Relaxed point defects in Li2ZrO3 (Cmmm)

Each is one defect in a periodic cell, named by the atoms that it adds and removes. Nearby atoms may have rearranged, and its site needn't be the most stable one. Unless it was free, the lattice is the bulk crystal's, which may come from another functional.

One O vacancy (Li24O35Zr12), loosely relaxed in r2SCAN:
71
Lattice="0 9.5013 0 -6.3096 4.7506 6.4509 6.3096 4.7506 6.4509" pbc="T T T"
Zr 0.002 4.748 1.608
Li -2.097 3.269 3.217
Li 2.102 3.268 3.22
O 0.005 3.416 3.236
O 0.006 6.088 3.231
Li -2.099 6.236 3.224
Li 2.106 6.238 3.222
O -2.081 8.156 3.222
O 2.087 8.157 3.221
O -2.068 10.85 3.221
O 2.089 10.852 3.219
Li 0.004 7.97 3.264
Li -0.009 11.033 3.281
Zr -4.209 4.751 4.832
O -2.108 4.756 4.849
Zr 0.001 4.753 4.847
O 2.111 4.752 4.847
Zr 4.214 4.751 4.83
O -4.197 9.511 4.825
Zr -2.095 9.501 4.84
Zr 2.101 9.5 4.834
O 4.203 9.506 4.827
O 0.003 9.513 4.884
Li -4.209 10.987 6.449
O -4.228 6.097 6.455
O 0.001 6.104 6.456
O 4.222 6.097 6.451
Li -2.1 6.233 6.455
Li 2.105 6.235 6.456
Li -4.209 8.017 6.459
Li 0.001 8.021 6.461
Li 4.209 8.018 6.453
O -2.113 8.151 6.453
O 2.109 8.153 6.452
O -2.113 10.854 6.455
O 2.113 10.853 6.451
Li -0.002 10.982 6.458
Li 4.208 10.987 6.451
Li -2.104 12.772 6.46
Li 2.101 12.769 6.453
O -4.228 12.907 6.451
O 0.001 12.899 6.456
O 4.227 12.908 6.451
O -4.206 9.497 8.061
Zr -2.105 9.502 8.066
O 0.002 9.499 8.062
Zr 2.109 9.503 8.064
O 4.21 9.496 8.062
Zr -4.244 14.254 8.066
O -2.107 14.251 8.06
Zr -0.001 14.252 8.064
O 2.112 14.252 8.064
Zr 4.252 14.255 8.063
Li 0.002 8.021 9.661
O -2.103 8.149 9.674
O 2.116 8.148 9.674
O -2.111 10.855 9.67
O 2.119 10.854 9.67
Li 0.005 10.981 9.67
Li -2.101 12.772 9.669
Li 2.107 12.772 9.666
O 0.005 12.898 9.671
O 0.004 15.606 9.668
Li -2.099 15.734 9.668
Li 2.098 15.732 9.669
O 0.002 9.514 11.241
Zr 0.001 14.253 11.278
Li 0.004 11.029 12.844
O 0 12.913 12.887
O -0.002 15.592 12.891
Li -0.001 17.474 12.86

One O vacancy (Li48O71Zr24, charge +2), relaxed in r2SCAN:
143
Lattice="-8.4129 -9.5013 0 -8.4129 9.5013 0 -8.4129 0 -9.6763" pbc="T T T"
Li -18.954 6.246 -9.675
Li -14.697 6.246 -9.675
O -18.874 -4.888 -8.138
O -14.778 -4.888 -8.138
Zr -12.621 -4.752 -8.059
O -8.413 -0.056 -8.067
Zr -23.13 -0.012 -8.055
O -21.034 0.017 -8.086
Zr -18.925 -0.013 -8.066
Zr -14.727 -0.013 -8.066
O -12.617 0.017 -8.086
Zr -10.521 -0.012 -8.055
Zr -12.618 4.749 -8.059
O -18.939 4.759 -8.063
Zr -16.826 4.761 -8.09
O -14.712 4.759 -8.063
O -16.826 -0.02 -8.047
Zr -16.826 -4.583 -7.876
O -14.734 -8.149 -6.464
Li -14.727 -6.25 -6.492
O -16.826 -6.066 -6.459
O -12.624 -6.106 -6.457
O -12.654 -3.414 -6.452
Li -10.528 -3.257 -6.471
Li -8.413 -1.482 -6.453
O -18.927 1.348 -6.464
O -14.724 1.348 -6.464
O -10.504 1.352 -6.464
Li -21.032 1.477 -6.464
Li -16.826 1.461 -6.468
Li -12.62 1.477 -6.464
Li -18.95 3.248 -6.488
Li -14.702 3.248 -6.487
Li -10.512 3.251 -6.492
O -16.826 3.384 -6.479
O -12.615 3.395 -6.457
O -16.826 6.088 -6.459
O -12.585 6.088 -6.453
Li -14.711 6.244 -6.471
O -16.826 -3.336 -6.395
Li -21.036 -1.477 -6.443
Li -12.616 -1.477 -6.443
Li -16.826 -1.401 -6.416
O -18.933 -1.338 -6.439
O -14.718 -1.338 -6.439
O -10.526 -1.345 -6.448
Li -8.413 1.479 -6.441
O -14.713 8.156 -6.448
Li -18.989 -3.201 -6.283
Li -14.662 -3.201 -6.283
Zr -16.826 4.696 -4.928
O -12.619 -9.48 -4.838
Zr -12.619 -4.787 -4.838
O -14.728 -4.736 -4.832
O -10.51 -4.737 -4.844
Zr -18.933 0.026 -4.838
O -16.826 0.016 -4.84
Zr -14.718 0.026 -4.838
O -12.619 0.021 -4.838
Zr -10.52 0.026 -4.838
O -8.413 0.015 -4.837
Zr -6.306 0.026 -4.838
Zr -12.619 4.714 -4.838
O -14.728 4.765 -4.844
O -10.51 4.765 -4.832
Zr -8.413 4.696 -4.747
Li -10.577 -3.202 -3.39
Li -6.249 -3.202 -3.39
O -8.413 -3.336 -3.281
Li -8.413 -1.401 -3.261
O -10.504 -8.149 -3.212
Li -10.512 -6.25 -3.185
O -12.615 -6.106 -3.218
O -8.413 -6.066 -3.217
O -12.585 -3.414 -3.223
Li -14.711 -3.257 -3.204
Li -16.826 -1.482 -3.225
Li -12.623 -1.477 -3.235
Li -4.203 -1.477 -3.235
O -14.712 -1.345 -3.228
O -10.52 -1.339 -3.238
O -6.305 -1.338 -3.238
O -10.514 1.348 -3.212
O -6.311 1.348 -3.212
O -14.734 1.352 -3.212
Li -16.826 1.479 -3.234
Li -12.618 1.477 -3.211
Li -8.413 1.461 -3.207
Li -4.207 1.477 -3.211
Li -10.537 3.248 -3.19
Li -6.289 3.248 -3.189
Li -14.727 3.251 -3.185
O -12.623 3.395 -3.218
O -8.413 3.384 -3.197
O -12.654 6.088 -3.223
O -8.413 6.088 -3.216
Li -10.528 6.244 -3.204
O -10.526 8.156 -3.228
Zr -8.413 -4.584 -1.799
Zr -12.618 -4.752 -1.616
O -16.826 -0.056 -1.61
Zr -14.717 -0.012 -1.621
O -12.621 0.017 -1.59
Zr -10.512 -0.013 -1.611
O -8.413 -0.02 -1.629
Zr -6.314 -0.013 -1.611
O -4.204 0.017 -1.59
Zr -2.108 -0.012 -1.621
Zr -12.62 4.749 -1.616
O -10.526 4.759 -1.612
Zr -8.413 4.762 -1.586
O -6.3 4.759 -1.613
O -10.461 -4.887 -1.538
O -6.364 -4.887 -1.538
Li -8.413 -8.368 0
Li -10.734 -6.259 0
Li -6.091 -6.26 0
O -8.413 -3.541 0
O -12.581 -3.416 0.001
O -4.245 -3.416 0.001
Li -10.519 -3.314 0
Li -6.307 -3.314 0.001
Li -12.606 -1.488 -0.001
Li -8.413 -1.508 0
Li -4.219 -1.488 -0.001
O -10.488 -1.379 0
O -6.338 -1.379 0
O -14.701 -1.343 0
O -2.125 -1.343 0
O -10.499 1.332 0
O -6.327 1.332 0
O -14.863 1.387 0
O -1.963 1.387 0
Li -12.569 1.458 0.001
Li -8.413 1.471 0.001
Li -4.256 1.459 0.001
Li -10.526 3.246 0
Li -6.3 3.246 0
O -12.587 3.385 0
O -8.413 3.403 0
O -4.238 3.385 0
O -8.413 6.104 0.001
Li -8.413 7.998 -0.001

One O vacancy (Li48O71Zr24, charge +1, atomic moments summing to 0.3 μB), loosely relaxed in r2SCAN:
143
Lattice="-8.4129 -9.5013 0 -8.4129 9.5013 0 -8.4129 0 -9.6763" pbc="T T T"
Li -16.826 -8.178 -9.675
O -18.912 -4.807 -8.093
O -14.741 -4.806 -8.093
Zr -12.612 -4.76 -8.059
Zr -23.133 -0.013 -8.058
O -21.033 -0.006 -8.074
Zr -18.927 -0.022 -8.064
O -16.826 -0.025 -8.056
Zr -14.726 -0.022 -8.064
O -12.619 -0.006 -8.074
Zr -10.519 -0.013 -8.058
O -8.413 -0.022 -8.072
O -18.932 4.74 -8.064
Zr -16.826 4.743 -8.08
O -14.721 4.74 -8.064
Zr -12.628 4.742 -8.059
Zr -16.826 -4.677 -7.973
O -14.726 -8.163 -6.452
Li -14.721 -6.257 -6.472
O -16.826 -6.099 -6.459
O -12.62 -6.114 -6.455
Li -10.52 -3.273 -6.453
Li -8.413 -1.495 -6.451
O -10.517 -1.36 -6.453
O -18.927 1.332 -6.456
O -14.725 1.332 -6.456
O -10.514 1.338 -6.452
Li -21.031 1.467 -6.455
Li -16.826 1.458 -6.457
Li -12.621 1.467 -6.455
Li -8.413 1.469 -6.456
Li -18.939 3.24 -6.465
Li -14.713 3.24 -6.465
Li -10.519 3.245 -6.472
O -16.826 3.381 -6.462
O -12.62 3.387 -6.455
O -16.826 6.078 -6.452
Li -14.719 6.229 -6.453
O -14.723 8.141 -6.453
O -16.826 -3.391 -6.435
O -12.63 -3.42 -6.448
Li -18.961 -3.258 -6.393
Li -14.691 -3.258 -6.394
Li -21.035 -1.494 -6.448
Li -16.826 -1.46 -6.434
Li -12.618 -1.494 -6.448
O -18.93 -1.362 -6.444
O -14.722 -1.362 -6.444
O -12.61 6.082 -6.449
Zr -16.826 4.705 -4.886
O -14.727 -4.764 -4.841
Zr -12.62 -4.783 -4.838
O -10.513 -4.765 -4.837
Zr -18.931 -0.005 -4.837
O -16.826 -0.012 -4.841
Zr -14.721 -0.005 -4.837
O -12.62 -0.009 -4.839
Zr -10.518 -0.005 -4.839
O -8.413 -0.012 -4.836
Zr -6.308 -0.005 -4.839
O -14.727 4.737 -4.837
Zr -12.62 4.718 -4.838
O -10.513 4.737 -4.841
Zr -8.413 4.706 -4.792
O -12.62 9.493 -4.839
Li -10.548 -3.259 -3.282
Li -6.278 -3.258 -3.282
O -10.514 -8.163 -3.225
Li -10.519 -6.257 -3.207
O -12.62 -6.114 -3.222
O -8.413 -6.1 -3.219
O -12.61 -3.42 -3.228
O -8.413 -3.392 -3.242
Li -14.719 -3.273 -3.223
Li -16.826 -1.495 -3.226
Li -12.622 -1.494 -3.231
Li -8.413 -1.461 -3.243
Li -4.205 -1.494 -3.23
O -14.722 -1.36 -3.224
O -10.517 -1.362 -3.233
O -6.31 -1.362 -3.233
O -14.726 1.338 -3.225
O -10.514 1.332 -3.22
O -6.312 1.333 -3.22
Li -16.826 1.469 -3.22
Li -12.618 1.467 -3.221
Li -8.413 1.458 -3.218
Li -4.208 1.467 -3.221
Li -14.721 3.245 -3.207
Li -10.526 3.24 -3.214
Li -6.3 3.24 -3.214
O -12.62 3.387 -3.222
O -8.413 3.381 -3.216
O -12.63 6.082 -3.228
O -8.413 6.079 -3.225
Li -10.52 6.229 -3.223
O -10.517 8.141 -3.224
Zr -8.413 -4.678 -1.704
Zr -12.628 -4.76 -1.618
O -10.499 -4.806 -1.585
O -6.328 -4.807 -1.585
O -16.826 -0.024 -1.605
Zr -14.72 -0.013 -1.619
O -12.62 -0.007 -1.603
Zr -10.514 -0.022 -1.613
O -8.413 -0.025 -1.62
Zr -6.313 -0.022 -1.613
O -4.206 -0.007 -1.603
Zr -2.107 -0.013 -1.619
Zr -12.612 4.742 -1.618
O -10.519 4.741 -1.613
Zr -8.413 4.743 -1.597
O -6.308 4.741 -1.613
Li -10.654 -6.246 -0.001
Li -6.173 -6.247 -0.001
O -8.413 -3.487 -0.001
O -12.611 -3.419 0
O -4.215 -3.419 0
Li -10.528 -3.302 0
Li -6.3 -3.301 0.001
Li -12.616 -1.497 -0.001
Li -8.413 -1.511 -0.001
Li -4.211 -1.497 -0.001
O -14.716 -1.354 0
O -10.502 -1.379 0
O -6.324 -1.379 -0.001
O -2.11 -1.354 0
O -10.507 1.325 0
O -6.32 1.325 0
O -14.774 1.359 -0.001
O -2.053 1.359 0
Li -12.6 1.461 0
Li -8.413 1.463 0
Li -4.226 1.461 0
Li -10.52 3.239 -0.001
Li -6.306 3.239 -0.001
O -12.608 3.386 0
O -8.413 3.391 -0.001
O -4.219 3.386 -0.001
O -8.413 6.091 0
Li -10.524 6.235 0
Li -6.303 6.235 0
Li -8.413 8.005 -0.001
